Relaxed crystal structures

BaAgC4 (P6/mmm), relaxed in r2SCAN+rVV10:
{"group": "P6/mmm", "cell": {"a": 4.95, "c": 9.49}, "sites": [["Ba", "2e", 0, 0, 0.2813], ["Ag", "2d", "1/3", "2/3", 0.5], ["C", "6l", 0.167, 0.334, 0], ["C", "2c", "1/3", "2/3", 0]]}

BaAgC8 (P6mm), relaxed in r2SCAN+rVV10:
{"group": "P6mm", "cell": {"a": 8.548, "c": 14.473}, "sites": [["Ba", "1a", 0, 0, 0], ["Ba", "2b", "1/3", "2/3", 0.3598], ["Ba", "2b", "1/3", "2/3", 0.6445], ["Ba", "1a", 0, 0, 0.6348], ["Ag", "6d", 0.3339, 0, 0.5027], ["C", "6d", 0.1669, 0, 0.1809], ["C", "6d", 0.3334, 0, 0.1758], ["C", "12f", 0.4999, 0.1666, 0.1722], ["C", "6d", 0.1675, 0, 0.8229], ["C", "6d", 0.3338, 0, 0.827], ["C", "12f", 0.5004, 0.1666, 0.8312]]}

Ba2AgC12Bi2 (Pmma), relaxed in r2SCAN+rVV10:
{"group": "Pmma", "cell": {"a": 12.873, "b": 9.737, "c": 4.932}, "sites": [["Ba", "4k", 0.25, 0.2854, 0.0615], ["Ag", "2b", 0, 0.5, 0], ["Bi", "4j", 0.1257, 0.5, 0.541], ["C", "4i", 0.1941, 0, 0.3752], ["C", "4i", 0.1941, 0, 0.8734], ["C", "4i", 0.1383, 0, 0.1249], ["C", "4i", 0.1383, 0, 0.6242], ["C", "4i", 0.0275, 0, 0.1253], ["C", "4i", 0.0276, 0, 0.6246]]}

Ba7Ag8C32 (Pmmm), relaxed in r2SCAN+rVV10:
{"group": "Pmmm", "cell": {"a": 4.944, "b": 8.554, "c": 18.698}, "sites": [["Ba", "1a", 0, 0, 0], ["Ba", "1d", 0.5, 0, 0.5], ["Ba", "1f", 0.5, 0.5, 0], ["Ba", "2q", 0, 0, 0.2215], ["Ba", "2t", 0.5, 0.5, 0.2239], ["Ag", "4u", 0, 0.3335, 0.113], ["Ag", "4v", 0.5, 0.1674, 0.1124], ["C", "4u", 0, 0.1674, 0.3658], ["C", "4u", 0, 0.3341, 0.3655], ["C", "4v", 0.5, 0.1676, 0.361], ["C", "4v", 0.5, 0.3339, 0.3676], ["C", "8A", 0.2497, 0.0842, 0.3625], ["C", "8A", 0.2497, 0.4169, 0.3683]]}

Ba2Ag3C8 (R-3m), relaxed in r2SCAN+rVV10:
{"group": "R-3m", "cell": {"a": 4.934, "c": 31.704}, "sites": [["Ba", "6c", 0, 0, 0.0852], ["Ag", "3b", 0, 0, 0.5], ["Ag", "6c", 0, 0, 0.1865], ["C", "18h", 0.1669, 0.8331, 0], ["C", "6c", 0, 0, 0.3334]]}

Ba5Ag6C32 (P2/m), relaxed in r2SCAN+rVV10:
{"group": "P2/m", "cell": {"a": 8.546, "b": 4.939, "c": 15.833, "beta": 100.2}, "sites": [["Ba", "1a", 0, 0, 0], ["Ba", "2n", 0.114, 0.5, 0.3362], ["Ba", "2m", 0.6121, 0, 0.3327], ["Ag", "1c", 0, 0, 0.5], ["Ag", "1h", 0.5, 0.5, 0.5], ["Ag", "2n", 0.1805, 0.5, 0.5415], ["Ag", "2m", 0.678, 0, 0.5387], ["C", "2m", 0.2238, 0, 0.1667], ["C", "2m", 0.3877, 0, 0.1589], ["C", "2m", 0.7197, 0, 0.1589], ["C", "2m", 0.8887, 0, 0.167], ["C", "2n", 0.2217, 0.5, 0.1612], ["C", "2n", 0.3887, 0.5, 0.1615], ["C", "2n", 0.7203, 0.5, 0.1614], ["C", "2n", 0.8872, 0.5, 0.1613], ["C", "4o", 0.1399, 0.2503, 0.1651], ["C", "4o", 0.4703, 0.2503, 0.1581], ["C", "4o", 0.6365, 0.2503, 0.158], ["C", "4o", 0.9715, 0.2503, 0.1653]]}

Ba5Ag6C32 (P2/m), relaxed in r2SCAN:
{"group": "P2/m", "cell": {"a": 8.557, "b": 4.944, "c": 16.067, "beta": 100.07}, "sites": [["Ba", "1a", 0, 0, 0], ["Ba", "2n", 0.1133, 0.5, 0.3354], ["Ba", "2m", 0.6127, 0, 0.3344], ["Ag", "1c", 0, 0, 0.5], ["Ag", "1h", 0.5, 0.5, 0.5], ["Ag", "2n", 0.1796, 0.5, 0.5402], ["Ag", "2m", 0.6788, 0, 0.5392], ["C", "2m", 0.2236, 0, 0.1667], ["C", "2m", 0.3885, 0, 0.1613], ["C", "2m", 0.7203, 0, 0.1613], ["C", "2m", 0.8888, 0, 0.167], ["C", "2n", 0.222, 0.5, 0.1621], ["C", "2n", 0.3893, 0.5, 0.1637], ["C", "2n", 0.721, 0.5, 0.1637], ["C", "2n", 0.8873, 0.5, 0.1622], ["C", "4o", 0.1398, 0.2503, 0.1649], ["C", "4o", 0.4712, 0.2502, 0.1611], ["C", "4o", 0.6374, 0.2503, 0.161], ["C", "4o", 0.9714, 0.2503, 0.165]]}

BaTi3Bi5 (P6/mmm), relaxed in r2SCAN+rVV10:
{"group": "P6/mmm", "cell": {"a": 5.805, "c": 8.785}, "sites": [["Ba", "1a", 0, 0, 0], ["Ti", "3g", 0.5, 0, 0.5], ["Bi", "1b", 0, 0, 0.5], ["Bi", "4h", "1/3", "2/3", 0.226]]}

RaTi3Bi5 (P6/mmm), relaxed in r2SCAN+rVV10:
{"group": "P6/mmm", "cell": {"a": 5.819, "c": 8.883}, "sites": [["Ra", "1a", 0, 0, 0], ["Ti", "3g", 0.5, 0, 0.5], ["Bi", "1b", 0, 0, 0.5], ["Bi", "4h", "1/3", "2/3", 0.2301]]}

Ba5Ag6C32 (P-3m1), relaxed in r2SCAN+rVV10:
{"group": "P-3m1", "cell": {"a": 4.935, "c": 29.715}, "sites": [["Ba", "1a", 0, 0, 0], ["Ba", "2c", 0, 0, 0.179], ["Ba", "2d", "2/3", "1/3", 0.352], ["Ag", "2d", "2/3", "1/3", 0.2442], ["Ag", "2d", "1/3", "2/3", 0.2657], ["Ag", "2c", 0, 0, 0.2873], ["C", "6i", 0.1669, 0.8331, 0.088], ["C", "6i", 0.8331, 0.1669, 0.088], ["C", "2d", "1/3", "2/3", 0.0873], ["C", "2d", "2/3", "1/3", 0.0873], ["C", "6i", 0.8333, 0.1667, 0.4446], ["C", "6i", 0.5, 0.5, 0.4445], ["C", "2c", 0, 0, 0.4435], ["C", "2d", "1/3", "2/3", 0.4435]]}

Ba5Ag6C32 (P-31m), relaxed in r2SCAN+rVV10:
{"group": "P-31m", "cell": {"a": 4.96, "c": 29.041}, "sites": [["Ba", "1a", 0, 0, 0], ["Ba", "2e", 0, 0, 0.1805], ["Ba", "2e", 0, 0, 0.3612], ["Ag", "6k", 0.3403, 0, 0.4582], ["C", "12l", 0.1669, 0.3339, 0.0901], ["C", "4h", "1/3", "2/3", 0.09], ["C", "12l", 0.1669, 0.3338, 0.27], ["C", "4h", "1/3", "2/3", 0.2693]]}

Ba5Ag6C32 (C2/m), relaxed in r2SCAN+rVV10:
{"group": "C2/m", "cell": {"a": 8.547, "b": 4.936, "c": 29.577, "beta": 92.63}, "sites": [["Ba", "2b", 0, 0.5, 0], ["Ba", "4i", 0.0316, 0, 0.1776], ["Ba", "4i", 0.7266, 0, 0.3519], ["Ag", "4i", 0.7091, 0, 0.2437], ["Ag", "4i", 0.3793, 0, 0.2654], ["Ag", "4i", 0.0495, 0, 0.2865], ["C", "4i", 0.1816, 0, 0.0856], ["C", "4i", 0.3484, 0, 0.089], ["C", "4i", 0.6821, 0, 0.0889], ["C", "4i", 0.8479, 0, 0.0857], ["C", "8j", 0.0985, 0.2499, 0.0875], ["C", "8j", 0.4316, 0.2501, 0.0876], ["C", "4i", 0.9087, 0, 0.4447], ["C", "4i", 0.0753, 0, 0.4438], ["C", "4i", 0.4085, 0, 0.4437], ["C", "4i", 0.5754, 0, 0.4447], ["C", "8j", 0.8255, 0.25, 0.4447], ["C", "8j", 0.1587, 0.2499, 0.4447]]}
